Relaxed point defects in ZrGe4O10 (P-1)

Each is one defect in a periodic cell, named by the atoms that it adds and removes. Nearby atoms may have rearranged, and its site needn't be the most stable one. Unless it was free, the lattice is the bulk crystal's, which may come from another functional.

Sb in place of one Ge atom (Ge31O80SbZr8, charge +1), loosely relaxed in r2SCAN:
120
Lattice="-8.9445 -5.3521 0.0405 -9.0945 5.3837 -0.0186 0.1624 -2.5915 -12.3681" pbc="T T T"
Ge -8.888 -2.545 -12.351
Ge -11.169 0.116 -12.357
Ge -8.933 2.773 -12.373
O -14.257 -4.087 -11.704
O -9.73 -4.088 -11.717
O -9.845 1.276 -11.713
O -5.203 -4.064 -11.627
O -14.703 -1.444 -11.551
O -10.208 -1.399 -11.572
O -5.673 -1.409 -11.593
O -10.079 -6.758 -11.545
O -3.421 -2.54 -10.757
O -16.97 -2.563 -10.681
O -12.478 -2.578 -10.694
O -7.958 -2.601 -10.716
O -7.366 -5.38 -10.553
O -11.784 -5.32 -10.607
O -11.921 0.038 -10.625
O -7.382 0.013 -10.639
Ge -11.187 -1.511 -9.863
Ge -6.651 -1.548 -9.885
Ge -2.104 -1.528 -9.894
Zr -8.934 1.154 -9.864
Zr -13.385 -4.223 -9.841
Zr -8.932 -4.183 -9.813
Ge -15.647 -1.516 -9.802
Zr -4.222 -4.078 -9.726
O -5.908 -3.078 -9.071
O -10.44 -3.05 -9.057
O -10.532 2.277 -9.105
O -9.754 -5.885 -8.98
O -14.91 -3.054 -9.038
O -9.849 -0.501 -9.03
O -5.333 -0.521 -9.037
O -14.323 -0.445 -9.05
O -12.147 -1.654 -8.152
O -7.629 -1.665 -8.175
O -3.141 -1.71 -8.194
O -16.626 -1.638 -8.129
O -12.495 -4.367 -8.004
O -8 -4.351 -8
O -8.064 1.009 -8.028
O -12.548 0.99 -7.947
Ge -13.478 -0.51 -7.366
Ge -8.95 -0.51 -7.38
Ge -4.444 -0.515 -7.385
Ge -6.766 2.227 -7.362
Ge -8.862 -5.858 -7.327
Ge -11.218 -3.115 -7.329
Ge -6.702 -3.134 -7.348
Ge -11.252 2.252 -7.34
O -10.279 -4.697 -6.662
O -5.765 -4.702 -6.656
O -5.313 -2.011 -6.653
O -10.315 0.69 -6.67
O -5.827 0.67 -6.687
O -9.893 3.385 -6.66
O -14.342 -1.988 -6.622
O -9.823 -1.991 -6.641
O -7.977 -5.925 -5.673
O -12.07 -3.243 -5.676
O -7.525 -3.233 -5.67
O -12.562 -0.562 -5.704
O -8.042 -0.564 -5.724
O -3.548 -0.585 -5.725
O -12.106 2.144 -5.683
O -7.613 2.129 -5.699
Ge -11.134 -4.805 -5.005
Ge -6.589 -4.802 -4.979
Ge -4.428 -2.078 -4.999
Ge -13.436 -2.042 -4.965
Ge -8.905 -2.041 -4.98
Ge -11.167 0.562 -5.016
Ge -6.674 0.572 -5.024
Ge -8.995 3.314 -5
O -9.837 -3.541 -4.4
O -5.376 1.79 -4.357
O -5.291 -3.585 -4.325
O -9.89 1.815 -4.341
O -14.757 -0.888 -4.171
O -10.238 -0.899 -4.193
O -5.76 -0.917 -4.217
O -1.204 -0.873 -4.172
O -7.383 -4.859 -3.255
O -12.536 -2.051 -3.316
O -8.062 -2.11 -3.295
O -3.537 -2.05 -3.347
O -11.944 0.498 -3.288
O -7.476 0.501 -3.308
O -2.908 0.524 -3.281
O -8.107 3.32 -3.348
Zr -9.07 -3.861 -2.601
Ge -2.243 -1.056 -2.473
Ge -15.734 -1.006 -2.46
Ge -11.198 -1.042 -2.482
Ge -6.738 -1.036 -2.543
Zr -13.451 1.633 -2.53
Zr -4.505 1.647 -2.52
Zr -9.001 1.67 -2.505
O -5.925 -2.556 -1.773
O -10.465 -2.592 -1.72
O -5.414 0.011 -1.665
O -10.602 2.767 -1.738
O -6.059 2.786 -1.746
O -14.426 0.047 -1.63
O -9.907 0.025 -1.65
O -0.926 -0.045 -1.609
O -12.177 -1.156 -0.773
O -3.211 -1.18 -0.782
O -7.681 -1.11 -0.795
O -7.767 4.208 -0.793
O -8.086 -3.871 -0.698
O -3.594 1.522 -0.671
O -12.654 1.533 -0.627
O -8.129 1.533 -0.641
Ge -11.215 -2.669 0.013
Sb -6.725 -2.672 0.022
Ge -13.496 -0.009 0.006
Ge -4.508 0.025 -0.013
Ge -6.802 2.695 -0.009

Sb in place of one Ge atom (Ge31O80SbZr8, charge -1), loosely relaxed in r2SCAN:
120
Lattice="-8.9445 -5.3521 0.0405 -9.0945 5.3837 -0.0186 0.1624 -2.5915 -12.3681" pbc="T T T"
Ge -11.193 0.094 -12.366
Ge -6.64 0.109 -12.371
Ge -11.044 -5.232 -12.333
Ge -13.296 -2.541 -12.272
Ge -4.231 -2.481 -12.302
O -9.705 -4.115 -11.674
O -14.303 -4.029 -11.744
O -9.884 1.236 -11.673
O -10.12 -6.788 -11.553
O -5.2 -3.842 -11.604
O -10.205 -1.435 -11.599
O -5.56 -1.259 -11.502
O -14.519 -1.491 -11.275
O -16.953 -2.603 -10.767
O -7.882 -2.613 -10.816
O -11.817 -5.355 -10.614
O -12.382 -2.712 -10.639
O -3.381 -2.587 -10.627
O -11.944 -0.045 -10.638
O -7.366 0.021 -10.613
O -7.31 -5.435 -10.357
Zr -13.481 -4.374 -9.93
Ge -11.142 -1.566 -9.861
Ge -6.65 -1.561 -9.879
Ge -2.095 -1.532 -9.859
Zr -4.401 -4.309 -9.846
Zr -8.752 -4.129 -9.767
Ge -15.64 -1.596 -9.775
Zr -8.873 1.238 -9.806
O -5.936 -3.11 -9.059
O -9.841 -0.483 -9.063
O -9.743 -5.834 -9.01
O -14.919 -3.134 -9.005
O -10.363 -3.063 -9.025
O -5.356 -0.568 -8.955
O -10.44 2.326 -9.044
O -14.338 -0.517 -8.907
O -7.671 -1.722 -8.203
O -12.529 -4.335 -8.055
O -16.66 -1.722 -8.126
O -12.098 -1.631 -8.131
O -3.073 -1.629 -8.132
O -8.037 0.951 -7.999
O -12.566 1.056 -8.019
O -7.988 -4.381 -7.92
Ge -11.243 -3.15 -7.361
Ge -8.986 -0.522 -7.393
Ge -4.404 -0.492 -7.36
Ge -11.29 2.248 -7.362
Ge -8.894 -5.882 -7.345
Ge -6.667 -3.127 -7.32
Ge -13.418 -0.477 -7.324
Ge -6.726 2.226 -7.333
O -10.291 -4.702 -6.657
O -10.331 0.689 -6.664
O -5.809 0.69 -6.662
O -9.903 3.371 -6.664
O -5.75 -4.686 -6.639
O -14.327 -1.958 -6.583
O -9.848 -2.008 -6.647
O -5.307 -1.98 -6.632
O -7.986 -5.943 -5.684
O -12.059 -3.23 -5.673
O -7.55 -3.236 -5.677
O -8.066 -0.578 -5.745
O -3.539 -0.558 -5.712
O -12.541 -0.531 -5.687
O -7.637 2.124 -5.713
O -12.094 2.162 -5.68
Ge -11.101 -4.79 -4.973
Ge -6.63 -4.794 -4.996
Ge -8.974 -2.062 -5.007
Ge -4.406 -2.036 -4.969
Ge -11.142 0.612 -4.975
Ge -6.72 0.588 -5.04
Ge -9.043 3.306 -5.014
Ge -13.4 -2.018 -4.94
O -5.294 -3.553 -4.418
O -5.412 1.866 -4.374
O -9.829 -3.596 -4.318
O -9.856 1.796 -4.277
O -10.295 -0.911 -4.209
O -1.275 -0.939 -4.223
O -5.734 -0.809 -4.216
O -14.71 -0.805 -4.119
O -8.075 -2.015 -3.411
O -8.086 3.382 -3.421
O -12.546 -2.058 -3.272
O -3.543 -2.101 -3.315
O -12.009 0.523 -3.305
O -3.009 0.483 -3.33
O -7.475 0.597 -3.319
O -7.358 -4.807 -3.25
Ge -6.76 -0.938 -2.555
Zr -13.641 1.565 -2.589
Zr -4.575 1.573 -2.568
Zr -8.91 -3.622 -2.47
Ge -15.742 -0.978 -2.45
Ge -11.237 -0.98 -2.477
Ge -2.27 -1.045 -2.494
Zr -8.912 1.845 -2.396
O -5.948 -2.469 -2.055
O -6.08 2.795 -1.762
O -10.455 -2.503 -1.695
O -0.981 0.005 -1.725
O -9.972 0.147 -1.701
O -10.585 2.807 -1.716
O -5.441 0.068 -1.564
O -14.525 0.083 -1.5
O -7.828 -1.1 -0.998
O -7.891 4.073 -0.869
O -3.195 -1.145 -0.754
O -8.152 -4.047 -0.685
O -12.182 -1.105 -0.744
O -12.701 1.574 -0.66
O -3.569 1.573 -0.698
O -8.073 1.474 -0.595
Ge -9.078 -0.014 -0.058
Sb -6.675 -2.708 0
Ge -0.136 -0.089 -0.046

Sb in place of one Ge atom (Ge31O80SbZr8, atomic moments summing to 0.9 μB), loosely relaxed in r2SCAN:
120
Lattice="-8.9445 -5.3521 0.0405 -9.0945 5.3837 -0.0186 0.1624 -2.5915 -12.3681" pbc="T T T"
Ge -4.296 -2.525 -12.35
Ge -11.177 0.109 -12.365
Ge -6.643 0.109 -12.371
Sb -6.569 -5.252 -12.343
Ge -11.047 -5.24 -12.337
Ge -13.325 -2.573 -12.324
O -14.27 -4.071 -11.721
O -9.719 -4.094 -11.687
O -9.868 1.263 -11.695
O -5.187 -3.982 -11.631
O -10.209 -1.411 -11.574
O -5.63 -1.356 -11.561
O -10.096 -6.766 -11.547
O -14.651 -1.469 -11.457
O -7.917 -2.602 -10.762
O -16.971 -2.584 -10.707
O -12.447 -2.626 -10.663
O -3.401 -2.555 -10.695
O -11.806 -5.332 -10.608
O -11.932 0.004 -10.632
O -7.37 0.022 -10.62
O -7.352 -5.412 -10.447
Zr -13.428 -4.284 -9.871
Ge -11.176 -1.53 -9.855
Ge -6.649 -1.548 -9.88
Ge -2.097 -1.522 -9.873
Zr -4.301 -4.174 -9.78
Zr -8.852 -4.142 -9.779
Ge -15.649 -1.556 -9.787
Zr -8.926 1.179 -9.841
O -5.922 -3.086 -9.062
O -10.475 2.313 -9.069
O -9.749 -5.846 -8.992
O -14.91 -3.086 -9.018
O -10.41 -3.047 -9.036
O -14.318 -0.477 -9
O -9.851 -0.493 -9.036
O -5.336 -0.545 -9
O -7.648 -1.68 -8.185
O -3.101 -1.661 -8.154
O -16.635 -1.659 -8.115
O -12.125 -1.636 -8.134
O -12.508 -4.342 -8.023
O -7.997 -4.35 -7.951
O -12.546 1.026 -7.976
O -8.057 0.998 -8.014
Ge -8.965 -0.506 -7.376
Ge -4.422 -0.502 -7.371
Ge -8.878 -5.863 -7.331
Ge -11.229 -3.126 -7.336
Ge -6.69 -3.123 -7.328
Ge -13.453 -0.492 -7.348
Ge -6.758 2.232 -7.346
Ge -11.266 2.258 -7.348
O -10.287 -4.698 -6.654
O -5.759 -4.696 -6.652
O -10.321 0.691 -6.661
O -5.823 0.678 -6.679
O -9.895 3.378 -6.66
O -14.339 -1.974 -6.607
O -9.832 -1.998 -6.638
O -5.311 -1.997 -6.643
O -7.987 -5.93 -5.673
O -12.069 -3.233 -5.671
O -7.535 -3.232 -5.664
O -8.05 -0.571 -5.73
O -3.552 -0.568 -5.714
O -12.559 -0.545 -5.695
O -7.623 2.131 -5.697
O -12.103 2.157 -5.679
Ge -11.123 -4.799 -4.985
Ge -6.606 -4.805 -4.987
Ge -8.937 -2.052 -4.987
Ge -4.418 -2.064 -4.985
Ge -13.429 -2.036 -4.958
Ge -11.162 0.582 -4.996
Ge -6.688 0.578 -5.03
Ge -9.026 3.311 -5.002
O -9.841 -3.569 -4.356
O -5.296 -3.578 -4.362
O -5.387 1.809 -4.361
O -9.883 1.799 -4.31
O -14.751 -0.871 -4.157
O -10.266 -0.906 -4.199
O -5.756 -0.884 -4.219
O -1.252 -0.913 -4.202
O -8.114 3.356 -3.373
O -7.371 -4.841 -3.253
O -8.066 -2.064 -3.34
O -3.546 -2.074 -3.324
O -12.544 -2.046 -3.296
O -11.984 0.505 -3.298
O -7.48 0.54 -3.319
O -2.968 0.499 -3.304
Zr -8.986 -3.744 -2.532
Ge -15.742 -0.995 -2.455
Ge -11.216 -1.01 -2.478
Ge -6.738 -0.99 -2.546
Ge -2.251 -1.048 -2.481
Zr -13.535 1.611 -2.548
Zr -4.519 1.63 -2.532
Zr -8.96 1.739 -2.463
O -5.944 -2.519 -1.864
O -6.08 2.786 -1.755
O -10.457 -2.544 -1.704
O -0.947 -0.015 -1.662
O -9.949 0.088 -1.67
O -10.582 2.792 -1.726
O -5.419 0.043 -1.627
O -14.463 0.054 -1.58
O -7.747 -1.069 -0.887
O -3.198 -1.158 -0.768
O -12.18 -1.131 -0.756
O -7.812 4.171 -0.811
O -8.106 -3.941 -0.681
O -3.575 1.548 -0.679
O -8.122 1.531 -0.613
O -12.667 1.551 -0.644
Ge -9.067 0.031 -0.011
Ge -9.149 5.337 -0.024
